Relaxed surfaces of Cs4CdPdTe4 (Ibam)

Miller indices refer to the conventional cell with roughly a = 7.7 Å, b = 14.7 Å, c = 15.5 Å. A slab's termination, or an adsorbate's site, needn't be the most stable one. Unless it was free, the lattice is the bulk crystal's, which may come from another functional.

A (010) slab (4 Cd, 16 Cs, 4 Pd and 16 Te atoms), relaxed in r2SCAN+rVV10:
40
Lattice="7.5706 0 0 0 15.595 0 0 0 28.1002" pbc="T T F"
Cs 1.389 2.182 8.217
Cs 6.182 5.616 8.217
Cs 6.182 9.979 8.217
Cs 1.389 13.413 8.217
Te 5.123 1.861 8.866
Te 2.448 5.937 8.866
Te 2.448 9.658 8.866
Te 5.123 13.734 8.866
Pd 3.807 0 10.326
Cd 3.785 3.899 10.347
Pd 3.763 7.797 10.326
Cd 3.785 11.696 10.347
Te 2.464 1.84 11.783
Te 5.107 5.958 11.783
Te 5.107 9.637 11.783
Te 2.464 13.755 11.783
Cs 6.255 2.092 12.48
Cs 1.316 5.705 12.48
Cs 1.316 9.89 12.48
Cs 6.255 13.503 12.48
Cs 2.469 2.092 15.62
Cs 5.101 5.705 15.62
Cs 5.101 9.89 15.62
Cs 2.469 13.503 15.62
Te 6.249 1.84 16.318
Te 1.322 5.958 16.318
Te 1.322 9.637 16.318
Te 6.249 13.755 16.318
Pd 0.022 0 17.774
Cd 0 3.899 17.753
Pd 7.549 7.797 17.774
Cd 0 11.696 17.753
Te 1.337 1.861 19.234
Te 6.233 5.937 19.234
Te 6.233 9.658 19.234
Te 1.337 13.734 19.234
Cs 5.174 2.182 19.883
Cs 2.397 5.616 19.883
Cs 2.397 9.979 19.883
Cs 5.174 13.413 19.883

A (031) slab (6 Cd, 24 Cs, 6 Pd and 24 Te atoms), relaxed in r2SCAN+rVV10 with the first 30 atoms held:
60
Lattice="7.5706 0 0 3.7853 24.5464 0 0 0 32.2746" pbc="T T F"
Te 2.471 3.571 12.82
Cs 8.882 15.766 12.915
Pd 3.785 9.685 13.229
Cs 6.259 3.603 13.542
Te 5.099 15.798 13.637
Te 5.099 7.48 14.063
Cs 8.882 19.763 14.186
Cd 3.785 13.4 14.41
Cs 1.311 7.037 14.634
Te 5.099 19.32 14.757
Te 5.099 11.002 15.183
Cs 6.259 23.197 15.278
Pd 3.785 17.116 15.591
Cs 8.882 11.034 15.905
Te 10.042 23.229 15.999
Te 2.471 14.911 16.426
Cs 2.474 2.647 16.549
Cd 3.785 20.831 16.773
Cs 6.259 14.468 16.996
Te 6.257 2.204 17.119
Te 10.042 18.433 17.546
Cs 5.097 6.081 17.641
Pd 0 0 17.954
Cs 6.259 18.465 18.267
Te 1.314 6.114 18.362
Te 5.099 22.342 18.789
Cs 5.097 10.078 18.912
Cd 7.571 3.715 19.135
Cs 8.882 21.899 19.359
Te 8.884 9.635 19.482
Te 3.332 1.186 8.186
Cs 7.037 0.56 8.578
Cs 1.406 4.687 9.262
Cd 7.161 23.517 9.771
Te 5.092 4.089 10.028
Cs 6.339 8.095 10.553
Te 8.72 21.459 10.612
Pd 3.23 2.19 10.682
Te 2.598 8.329 11.209
Cs 4.891 20.726 11.191
Te 1.651 0.198 11.664
Cs 6.143 12.357 11.834
Cd 3.826 5.891 11.985
Te 2.42 11.882 12.414
Cs 5.512 0.053 12.61
Cs 2.2 13.165 19.594
Te 1.316 1.321 19.922
Pd 7.577 7.435 20.321
Cs 5.156 1.476 20.637
Te 5.725 13.299 20.629
Te 7.168 16.047 20.853
Te 6.213 5.235 21.143
Cs 3.362 16.534 21.078
Cd 7.62 11.134 21.635
Cs 2.358 4.71 21.693
Pd 7.75 13.879 22.095
Te 6.379 8.73 22.344
Cs 2.604 8.782 22.941
Te 9.322 12.431 23.63
Cs 5.453 12.354 24.356

A (130) slab (6 Cd, 24 Cs, 6 Pd and 24 Te atoms), relaxed in r2SCAN+rVV10:
60
Lattice="15.655 0 0 7.8873 13.5228 0 0 0 30.9693" pbc="T T F"
Cs 14.072 2.029 8.229
Cs 8.843 11.134 8.229
Te 12.11 4.873 9.532
Te 10.311 8.005 9.532
Te 12.164 0.163 10.779
Te 6.269 10.426 10.779
Cs 9.246 2.889 10.922
Cs 7.155 6.531 10.922
Pd 22.634 13.001 11.221
Cd 12.814 2.871 11.43
Cd 8.936 9.623 11.43
Pd 10.941 6.285 11.494
Te 15.507 2.02 11.659
Te 9.558 12.378 11.659
Cs 14.843 5.823 11.869
Cs 12.508 9.888 11.869
Cs 19.215 8.466 12.451
Cs 16.993 12.332 12.451
Te 11.586 4.487 13.418
Te 9.713 7.748 13.418
Te 6.764 1.756 13.548
Te 4.925 4.958 13.548
Cs 13.051 0.86 14.45
Cs 7.318 10.84 14.45
Cs 17.36 3.325 14.794
Cs 11.619 13.32 14.794
Te 16.556 7.378 14.913
Te 14.715 10.584 14.913
Pd 5.492 3.154 15.485
Cd 19.23 6.49 15.485
Pd 17.263 9.916 15.485
Cd 15.295 13.341 15.485
Te 19.811 9.248 16.056
Te 17.969 12.454 16.056
Cs 9.278 2.983 16.176
Cs 7.252 6.511 16.176
Cs 13.587 5.449 16.52
Cs 11.553 8.991 16.52
Te 6.059 1.351 17.422
Te 4.219 4.553 17.422
Te 15.052 1.822 17.551
Te 9.157 12.084 17.551
Cs 17.532 7.499 18.518
Cs 15.311 11.366 18.518
Cs 11.795 0.486 19.101
Cs 6.363 9.944 19.101
Te 11.131 4.289 19.31
Te 9.312 7.454 19.31
Pd 0.042 0.024 19.476
Cd 13.824 3.438 19.539
Cd 9.935 10.209 19.539
Pd 11.892 6.831 19.748
Cs 17.392 3.419 20.047
Cs 11.716 13.3 20.047
Te 14.474 6.146 20.19
Te 12.601 9.406 20.19
Te 14.529 1.436 21.438
Te 8.56 11.827 21.438
Cs 12.566 4.28 22.74
Cs 10.028 8.698 22.74

A (110) slab (4 Cd, 16 Cs, 4 Pd and 16 Te atoms), relaxed in r2SCAN+rVV10:
40
Lattice="11.4215 0 0 0.7747 11.3952 0 0 0 29.479" pbc="T T F"
Cs 9.83 5.681 8.292
Cs 6.335 9.422 8.292
Te 3.326 0.619 9.585
Te 0.843 3.276 9.585
Cs 6.293 2.7 10.286
Cs 3.121 6.095 10.286
Te 11.201 7.939 10.809
Te 8.681 10.637 10.809
Pd 8.56 7.998 11.295
Pd 2.574 2.405 11.452
Cd 11.281 5.158 11.473
Cd 5.911 10.906 11.473
Te 8.451 5.355 11.794
Te 5.916 8.068 11.794
Cs 10.323 1.73 12.455
Cs 2.426 10.182 12.455
Te 4.298 1.47 13.32
Te 1.758 4.189 13.32
Cs 10.564 7.041 14.529
Cs 7.741 10.062 14.529
Cs 6.964 3.678 14.95
Cs 4.141 6.699 14.95
Te 9.632 0.874 16.158
Te 1.526 9.551 16.158
Cs 3.607 0.615 17.024
Cs 0.858 3.557 17.024
Te 8.79 5.671 17.685
Te 6.254 8.385 17.685
Cd 8.794 2.834 18.006
Cd 3.424 8.582 18.006
Pd 12.131 11.334 18.027
Pd 6.145 5.741 18.184
Te 6.025 3.102 18.67
Te 3.504 5.8 18.67
Cs 11.585 7.644 19.193
Cs 8.413 11.039 19.193
Te 10.605 1.726 19.894
Te 2.441 10.463 19.894
Cs 8.371 4.318 21.187
Cs 4.876 8.058 21.187
